Relaxed structures: amorphous Si25Sb15Se60

A learned potential made each cell by melting and quenching, and DFT then relaxed it at 0 K.

A cell of the glass, with its volume free (Sb14Se58Si24), relaxed in r2SCAN+rVV10:
96
Lattice="14.378 0 0 0 14.378 0 0 0 14.378" pbc="T T T"
Sb 7.505 11.713 0.155
Sb 10.12 7.066 0.414
Se 2.088 6.669 0.544
Se 9.626 14.001 0.634
Sb 10.022 4.221 0.886
Se 9.575 10.358 0.932
Si 10.957 12.165 1.01
Se 1.414 13.598 1.032
Sb 3.434 0.94 1.07
Sb 7.168 3.918 1.419
Sb 13.916 6.823 1.355
Se 1.136 10.079 1.531
Se 2.317 3.072 1.623
Sb 5.429 7.965 1.656
Se 4.465 11.675 2.087
Si 2.164 11.934 2.331
Se 7.712 7.812 2.911
Se 12.192 12.106 2.934
Se 13.981 1.06 3.243
Se 7.539 13.19 3.311
Si 7.477 5.596 3.367
Se 14.005 5.046 3.513
Se 10.197 0.958 3.741
Si 1.033 9.587 3.776
Si 5.31 12.957 3.761
Se 4.223 0.587 3.909
Si 12.184 14.2 3.896
Sb 2.058 3.964 4.276
Se 2.448 7.866 4.294
Se 5.421 5.547 4.465
Se 9.445 5.161 4.562
Se 13.427 8.911 4.618
Se 1.64 11.669 4.563
Se 7.162 2.239 4.874
Se 9.157 10.569 5.223
Sb 0.401 6.731 5.422
Si 7.774 12.349 5.436
Sb 0.053 2.323 5.458
Se 5.516 11.95 5.83
Si 5.865 3.842 5.879
Si 10.259 0.561 5.987
Si 8.656 3.574 6.024
Se 12.191 13.735 6.139
Se 1.669 0.217 6.354
Sb 4.368 0.559 6.614
Se 5.344 8.432 6.613
Se 3.852 3.143 6.67
Se 8.479 13.889 6.995
Se 10.403 2.556 7.119
Si 9.392 9.901 7.438
Se 7.236 4.432 7.599
Se 8.873 7.681 7.648
Se 11.546 10.469 7.862
Se 2.561 6.51 8.189
Si 6.899 8.641 8.281
Si 4.023 8.263 8.439
Si 1.306 0.617 8.563
Se 2.901 10.235 8.68
Se 7.661 10.778 8.656
Se 13.241 7.25 8.789
Se 1.417 2.821 9.138
Se 13.595 0.09 9.267
Se 2.955 13.788 9.548
Si 0.965 7.24 9.696
Si 12.316 9.226 9.671
Se 6.595 0.667 10.001
Se 5.649 7.895 10.037
Si 1.484 9.444 10.292
Se 13.993 10.732 10.282
Si 14.335 1.815 10.598
Se 12.819 3.465 10.878
Se 6.797 4.448 11.09
Se 10.72 8.858 11.151
Se 10.575 0.46 11.35
Si 6.192 2.41 11.515
Se 1.227 5.852 11.491
Si 3.079 0.495 11.577
Se 3.915 2.588 11.747
Se 7.82 12.107 11.982
Si 6.435 13.932 11.987
Si 11.406 2.399 12.294
Se 2.61 9.312 12.288
Se 0.963 0.866 12.457
Sb 11.881 6.565 12.512
Se 4.308 13.176 12.58
Se 9.753 3.889 12.675
Sb 7.893 7.294 12.923
Si 1.305 7.558 13.002
Se 13.587 8.478 13.327
Se 7.014 1.257 13.39
Si 11.27 14.168 13.382
Se 12.298 12.171 13.523
Se 6.337 9.294 13.919
Se 12.465 1.578 14.138
Sb 5.773 5.751 14.087
Se 13.204 4.859 14.331

A cell of the glass, with its volume free (Sb16Se62Si26), relaxed in r2SCAN+rVV10:
104
Lattice="14.6986 0 0 0 14.6986 0 0 0 14.6986" pbc="T T T"
Si 8.222 3.522 0.06
Si 10.098 9.217 0.116
Se 2.004 8.241 0.178
Se 1.919 3.089 0.304
Se 4.551 5.666 0.384
Se 8.742 11.081 0.381
Si 4.136 13.59 1.007
Si 11.555 2.027 1.052
Se 8.169 5.489 1.157
Si 0.596 6.731 1.22
Se 6.371 14.135 1.165
Se 9.231 1.882 1.251
Si 3.059 4.423 1.645
Se 3.839 11.403 1.564
Si 11.897 6.824 1.651
Se 12 0.011 2.049
Si 13.002 3.701 2.01
Si 6.089 6.154 1.99
Se 13.703 8.176 1.957
Se 10.243 8.328 2.199
Se 2.576 14.571 2.363
Se 6.507 8.236 2.545
Se 0.219 11.439 2.723
Si 2.277 12.386 2.95
Se 1.794 5.83 2.956
Se 4.191 3.159 3.208
Se 11.889 5.239 3.3
Se 14.332 2.531 3.511
Se 8.034 0.032 3.941
Si 5.497 4.909 3.885
Si 12.606 1.123 3.959
Se 10.502 11.785 4.236
Se 7.276 3.799 4.746
Sb 4.333 8.582 4.661
Sb 8.003 12.249 4.67
Se 10.865 2.362 4.794
Si 0.757 10.616 4.809
Se 1.216 8.458 5.025
Se 2.562 12.05 5.203
Sb 8.871 5.82 5.275
Si 9.605 0.584 5.495
Se 13.245 14.204 5.458
Se 4.542 6.16 5.597
Si 11.071 13.448 5.695
Se 6.605 9.342 6.106
Se 13.661 10.874 6.265
Sb 5.744 1.003 6.577
Se 11.85 6.972 6.629
Sb 4.172 9.881 7.29
Se 9.33 4.398 7.438
Sb 7.254 7.102 7.352
Se 4.444 3.113 7.466
Se 12.758 3.281 7.625
Sb 14.521 8.761 7.627
Sb 8.181 12.732 7.646
Sb 8.401 0.906 7.769
Se 10.762 12.604 7.796
Si 11.438 5.112 7.934
Se 9.052 8.785 8.443
Sb 0.311 12.61 8.364
Se 0.927 1.605 8.589
Se 1.174 5.463 8.55
Si 11.08 7.871 8.649
Se 3.958 7.754 8.754
Si 14.578 3.605 8.948
Se 4.937 14.564 8.852
Se 1.438 10.354 8.994
Si 4.727 2.041 9.45
Se 12.553 9.377 9.45
Se 11.403 6.011 10.007
Se 5.91 10.686 9.957
Se 6.591 3.311 10.078
Sb 12.781 12.317 10.286
Se 1.951 13.325 10.543
Si 4.934 8.726 10.573
Se 12.774 0.242 10.713
Si 0.964 5.712 10.834
Sb 1.119 1.119 11.138
Se 14.231 3.929 11.199
Se 3.49 2.344 11.304
Se 6.32 7.14 11.374
Se 9.314 11.21 11.362
Se 0.092 7.662 11.629
Si 7.25 2.491 12.047
Se 2.933 5.685 11.978
Se 7.292 0.188 12.069
Sb 0.336 11.857 12.113
Se 3.454 9.518 12.151
Sb 6.895 11.183 12.337
Se 9.035 3.765 12.621
Si 2.133 7.716 12.691
Si 12.516 14.635 12.951
Se 9.308 7.905 13.152
Si 10.241 11.664 13.392
Sb 6.816 8.484 13.55
Se 3.815 14.304 13.545
Se 12.326 2.116 13.588
Se 10.493 13.903 13.668
Si 5.927 0.391 13.866
Se 14.336 13.603 13.893
Se 5.971 2.776 14.044
Se 11.986 10.319 14.025
Se 11.782 5.902 14.328
Sb 14.306 4.678 14.599

A cell of the glass, with its volume free (Sb14Se58Si24), relaxed in r2SCAN+rVV10:
96
Lattice="14.5827 0 0 0 14.5827 0 0 0 14.5827" pbc="T T T"
Se 1.031 9.909 0.008
Si 11.588 1.254 0.667
Se 4.808 4.855 0.823
Se 12.807 13.873 0.816
Sb 2.887 3.066 1.141
Si 1.915 11.68 1.145
Sb 8.262 2.696 1.151
Se 9.52 0.452 1.309
Se 12.265 10.196 1.34
Se 4.148 11.297 1.433
Sb 4.601 0.667 1.486
Se 14.038 4.359 1.859
Si 14.4 9.814 1.936
Si 12.5 2.704 2.373
Se 14.13 7.662 2.601
Se 9.945 8.056 2.664
Se 6.168 2.394 2.89
Se 3.437 7.289 2.858
Se 10.611 3.77 3.059
Se 0.737 11.554 3.103
Se 6.623 13.091 3.146
Se 9.854 11.85 3.185
Si 11.078 9.934 3.325
Si 4.463 12.467 3.395
Se 7.514 5.61 3.541
Se 3.19 14.357 3.548
Se 13.567 1.177 3.695
Se 2.703 3.304 3.72
Si 0.825 4.581 3.705
Si 1.356 6.891 3.715
Se 6.876 9.446 3.847
Si 8.298 7.657 4.205
Si 3.79 7.571 5.096
Se 9.242 0.307 5.156
Se 12.325 9.433 5.213
Si 10.237 12.883 5.19
Sb 6.071 2.081 5.42
Si 5.219 9.38 5.414
Se 4.03 11.361 5.377
Sb 11.054 4.666 5.487
Se 12.465 13.111 5.614
Sb 6.911 13.915 5.623
Si 13.638 2.179 5.746
Se 14.545 4.301 5.809
Se 1.619 7.785 5.817
Sb 8.154 4.773 5.946
Se 4.777 5.781 6.194
Se 8.924 7.42 6.331
Se 11.596 2.423 6.702
Si 11.837 11.19 6.659
Se 0.313 0.681 6.916
Se 9.574 11.481 6.874
Sb 2.453 2.151 7.163
Se 4.11 0.184 7.619
Se 5.755 9.198 7.642
Si 5.479 6.976 8.019
Sb 13.67 8.473 8.53
Se 12.859 11.044 8.646
Se 7.406 6.153 8.964
Se 0.033 5.643 9.158
Se 5.406 12.135 9.328
Sb 10.956 8.084 9.464
Se 1.623 12.532 9.46
Si 3.645 13.581 9.525
Se 1.866 2.654 9.645
Se 5.757 3.004 9.575
Se 10.853 5.449 9.588
Se 4.111 6.54 9.844
Sb 2.537 10.112 9.856
Se 12.84 2.506 10.026
Si 12.863 4.79 10.396
Si 5.9 5.166 10.362
Si 3.85 2.304 10.647
Se 9.839 12.139 10.889
Sb 0.064 9.18 11.097
Se 7.129 9.616 11.324
Si 5.552 11.246 11.446
Se 3.931 0.197 11.476
Sb 0.987 6.426 11.464
Se 13.532 13.987 11.767
Se 11.136 8.372 12.01
Si 13.066 1.633 12.099
Se 3.546 10.542 12.222
Si 8.281 11.341 12.339
Se 6.83 5.424 12.417
Se 3.52 3.654 12.46
Se 13.387 5.394 12.518
Sb 11.43 10.927 12.545
Se 6.543 12.712 12.882
Se 11.105 2.103 13.168
Si 5.538 3.881 13.512
Se 0.184 2.074 13.58
Se 6.617 1.877 13.788
Si 14.414 14.404 13.857
Se 9.427 10.836 14.208
Se 1.907 13.581 14.405

A cell of the glass, with its volume free (Sb16Se62Si26), relaxed in r2SCAN+rVV10:
104
Lattice="14.7811 0 0 0 14.7811 0 0 0 14.7811" pbc="T T T"
Si 2.55 0.849 0.068
Si 10.465 2.685 0.189
Se 0.986 2.523 0.391
Se 11.728 13.269 0.461
Se 4.474 7.795 0.602
Se 4.743 11.654 0.59
Sb 4.18 3.828 0.696
Si 14.555 0.665 0.973
Se 4.553 1.252 1.023
Si 5.799 9.656 0.98
Se 11.528 4.449 1.084
Se 1.455 13.881 1.09
Se 6.583 4.594 1.402
Se 9.576 1.289 1.769
Se 9.161 7.103 2.085
Si 11.383 14.739 2.189
Se 10.666 10.115 2.499
Se 13.295 1.075 2.833
Se 1.018 9.025 2.796
Se 3.409 4.48 3.13
Sb 9.839 4.941 3.094
Se 6.29 9.039 3.102
Se 13.788 11.831 3.435
Si 5.662 4.361 3.452
Se 6.857 13.289 3.567
Si 11.546 11.651 3.894
Sb 0.237 6.817 4.031
Se 10.526 13.696 4.021
Sb 8.815 9.184 4.103
Sb 4.564 12.135 4.053
Se 6.263 2.28 4.187
Se 6.607 5.978 4.78
Sb 2.455 9.753 4.75
Se 11.56 6.052 4.851
Se 2.684 1.061 5.102
Se 14.684 3.938 5.271
Sb 2.831 6.952 5.332
Sb 8.01 11.84 5.379
Si 13.775 11.657 5.703
Si 4.68 1.886 5.815
Se 11.219 2.512 5.85
Si 12.538 4.381 6.022
Sb 5.69 10.261 5.976
Se 11.66 10.928 6.102
Sb 3.343 13.557 6.241
Se 14.31 13.701 6.553
Sb 13.955 7.863 6.656
Se 0.491 10.175 6.706
Se 4.105 3.897 6.843
Si 6.127 4.976 6.765
Sb 5.861 14.677 7.012
Se 7.642 3.331 7.264
Se 10.603 14.265 7.63
Sb 0.64 4.186 7.797
Se 8.619 9.51 7.767
Si 11.312 1.635 7.949
Sb 1.585 6.94 7.928
Se 12.917 4.943 8.211
Si 12.779 13.922 8.236
Se 5.784 6.677 8.26
Se 9.621 6.277 8.519
Se 5.24 11.099 8.492
Si 7.806 7.624 8.82
Se 13.348 1.249 8.936
Si 8.71 4.226 9.036
Se 2.682 1.499 9.274
Si 7.282 10.537 9.363
Sb 4.498 14.41 9.503
Se 12.614 12.095 9.622
Se 10.126 2.558 9.67
Se 8.546 12.3 10.086
Se 7.166 8.685 10.754
Se 6.495 0.683 10.876
Se 7.38 4.485 10.851
Se 1.437 11.801 10.934
Se 14.583 8.438 10.961
Se 10.932 8.731 11.081
Si 2.537 2.209 11.419
Si 14.02 12.342 11.418
Se 0.549 3.367 11.501
Si 7.072 13.379 11.525
Sb 2.091 5.49 11.591
Se 3.425 8.693 11.741
Se 11.206 5.008 11.816
Se 5.353 11.893 11.848
Se 4.091 3.816 11.893
Si 1.406 9.767 11.957
Se 14.094 14.482 12.163
Si 12.821 9.047 12.286
Si 9.031 4.733 12.442
Se 2.811 0.299 12.626
Si 10.762 7.08 12.672
Se 13.077 11.158 13.104
Se 11.798 1.806 13.316
Se 8.671 6.731 13.471
Se 8.547 2.922 13.703
Se 7.903 13.511 13.67
Si 2.792 8.173 13.911
Si 6.447 11.78 13.857
Si 12.985 0.067 14.143
Se 1.661 6.182 14.072
Se 12.399 7.765 14.123
Se 1.29 9.865 14.241
Se 7.61 9.9 14.415

A cell of the glass, with its volume free (Sb14Se58Si24), relaxed in r2SCAN+rVV10:
96
Lattice="14.4676 0 0 0 14.4676 0 0 0 14.4676" pbc="T T T"
Se 13.475 6.858 0.273
Se 10.368 0.021 0.416
Se 13.329 2.441 0.466
Se 10.085 8.801 0.471
Se 1.531 4.2 0.735
Si 3.21 7.546 0.662
Sb 5.355 12.895 0.785
Si 3.512 5.262 0.942
Sb 11.595 10.905 0.897
Se 7.333 11.206 0.957
Si 0.459 0.942 1.127
Se 5.255 8.45 1.138
Si 14.108 8.894 1.098
Se 6.787 1.902 1.349
Si 6.153 4.108 1.467
Se 13.759 13.618 1.982
Se 1.707 8.561 2.073
Se 8.052 5.135 2.181
Se 12.896 9.724 2.846
Se 4.446 4.624 2.91
Se 1.762 1.354 2.968
Sb 8.524 2.749 3.157
Se 8.283 13.873 3.411
Se 12.538 5.724 3.546
Se 1.645 11.802 3.468
Si 0.759 13.89 3.742
Se 5.049 11.071 4.005
Sb 5.984 0.224 4.334
Sb 14.114 7.419 4.811
Se 8.503 10.376 4.792
Se 6.56 2.739 4.879
Sb 0.758 4.792 5.015
Si 3.061 11.103 5.137
Se 6.117 7.627 5.315
Si 8.462 12.613 5.334
Sb 11.1 4.735 5.46
Si 6.377 9.873 5.469
Se 2.622 8.91 5.666
Se 14.395 0 5.795
Se 3.234 5.092 6.167
Se 10.461 12.857 6.421
Se 10.431 6.985 6.483
Se 6.685 13.364 6.526
Se 3.126 12.629 6.819
Se 9.067 1.72 6.999
Si 0.858 12.854 7.137
Se 14.157 10.923 7.16
Sb 13.378 4.459 7.279
Se 7.616 4.802 7.488
Sb 12.845 7.301 7.454
Se 5.999 10.344 7.67
Se 5.295 1.62 7.899
Sb 5.773 7.725 7.9
Si 9.804 14.316 8.053
Si 7.343 2.632 8.201
Si 2.66 5.115 8.308
Sb 3.01 8.872 8.266
Se 1.854 2.863 8.57
Se 11.779 0.538 8.962
Se 1.373 6.841 8.998
Se 0.817 13.445 9.337
Si 3.999 2.654 9.48
Si 14.332 11.292 9.469
Se 8.237 13.525 9.511
Si 8.543 4.921 9.581
Se 10.82 4.857 9.736
Se 4.431 4.866 9.807
Se 12.133 11.375 10.19
Se 7.649 2.959 10.44
Sb 14.399 1.999 10.582
Se 0.924 9.857 10.674
Si 11.744 13.528 10.704
Se 8.099 6.764 10.811
Se 3.982 1.261 11.266
Si 10.295 6.326 11.423
Si 9.524 13.444 11.424
Se 11.739 8.061 11.557
Se 13.913 4.291 11.689
Se 6.176 9.75 12.126
Si 1.998 1.95 12.227
Se 10.863 2.416 12.21
Se 9.438 11.317 12.296
Se 13.29 14.162 12.354
Sb 1.844 4.543 12.628
Se 6.32 13.45 12.846
Se 2.946 8.166 12.935
Sb 8.776 0.946 12.98
Si 7.344 11.422 13.162
Se 10.356 5.517 13.553
Si 11.944 1.115 13.662
Si 4.567 9.567 13.734
Si 11.494 7.477 13.775
Se 1.973 0.391 13.922
Se 5.217 4.697 13.938
Se 13.691 10.404 13.889
Se 3.441 11.465 14.286

A cell of the glass, with its volume free (Sb16Se62Si26), relaxed in r2SCAN+rVV10:
104
Lattice="14.9681 0 0 0 14.9681 0 0 0 14.9681" pbc="T T T"
Si 11.817 2.928 0.001
Sb 4.872 0.704 0.149
Se 2.256 0.9 0.223
Se 12.389 7.43 0.486
Sb 14.171 14.041 0.642
Sb 13.483 11.198 0.666
Se 8.286 0.055 1.013
Se 8.39 11.33 1.033
Sb 1.137 6.808 1.115
Si 10.538 0.504 1.156
Si 4.719 8.453 1.233
Se 5.022 6.184 1.251
Se 8.481 7.764 1.257
Se 2.538 8.962 1.552
Se 8.065 4.189 1.965
Sb 1.723 13.996 2.065
Se 11.275 2.406 2.164
Si 7.073 6.207 2.236
Si 8.881 13.208 2.274
Se 11.161 13.608 2.335
Si 7.869 9.588 2.488
Se 4.83 14.814 2.641
Se 4.107 3.375 2.858
Sb 1.868 4.719 3.134
Se 5.655 9.529 3.061
Se 14.616 7.432 3.152
Se 11.383 10.14 3.325
Se 1.254 1.018 3.781
Si 3.496 1.389 3.803
Si 8.332 4.501 4.232
Si 9.337 9.894 4.319
Se 7.814 13.455 4.267
Se 3.162 6.59 4.365
Se 6.966 6.321 4.51
Se 14.21 12.23 4.474
Se 10.468 4.858 4.944
Si 1.203 7.576 4.863
Si 12.348 11.104 5.174
Se 11.23 1.111 5.435
Se 1.99 9.669 5.371
Se 7.79 2.665 5.47
Si 8.925 11.856 5.468
Se 4.372 0.782 5.857
Se 9.701 8.396 5.995
Si 9.988 2.916 6.072
Si 0.179 10.831 6.064
Se 10.949 12.524 6.312
Se 2.512 3.835 6.368
Se 0.096 6.551 6.592
Se 13.308 9.578 6.592
Se 14.08 3.048 6.847
Se 7.418 11.305 7.073
Si 12.279 1.79 7.358
Si 3.673 2.25 7.469
Se 1.072 12.216 7.638
Si 1.862 5.616 7.719
Se 3.696 6.992 7.73
Si 8.493 9.346 7.684
Se 10.579 3.032 8.285
Se 6.912 7.87 8.318
Se 13.135 0.001 8.508
Se 5.65 2.819 8.458
Se 7.997 0.258 8.974
Se 4.324 10.376 9.208
Se 2.547 1.397 9.287
Sb 14.571 2.998 9.387
Si 3.24 8.381 9.48
Se 9.792 9.534 9.532
Si 0.654 11.099 9.589
Se 1.092 5.145 9.767
Sb 9.49 13.233 9.796
Se 7.518 4.931 9.916
Se 0.988 8.826 9.858
Se 13.37 11.156 10.058
Si 4.504 2.05 10.282
Sb 11.598 0.05 10.602
Sb 7.436 8.886 10.657
Se 1.915 12.426 10.978
Se 5.132 0.078 11.219
Si 7.39 0.43 11.165
Se 4.161 7.292 11.246
Si 3.712 11 11.338
Sb 8.802 6.483 11.565
Si 6.685 4.046 11.849
Sb 13.316 13.028 11.845
Se 4.407 3.694 11.859
Se 5.558 12.053 12.111
Se 13.302 6.703 12.152
Se 8.577 13.755 12.225
Se 7.959 2.225 12.469
Se 11.041 9.644 12.767
Sb 3.168 8.969 12.982
Se 7.073 5.671 13.378
Sb 0.935 14.218 13.369
Si 12.91 8.535 13.499
Se 14.716 9.904 13.71
Sb 11.385 11.982 13.804
Se 10.597 4.519 13.898
Se 11.354 0.883 14.017
Si 12.578 5.646 14.044
Se 5.474 9.273 14.21
Se 2.512 12.237 14.595
Sb 5.02 12.646 14.663
Se 13.895 3.901 14.808
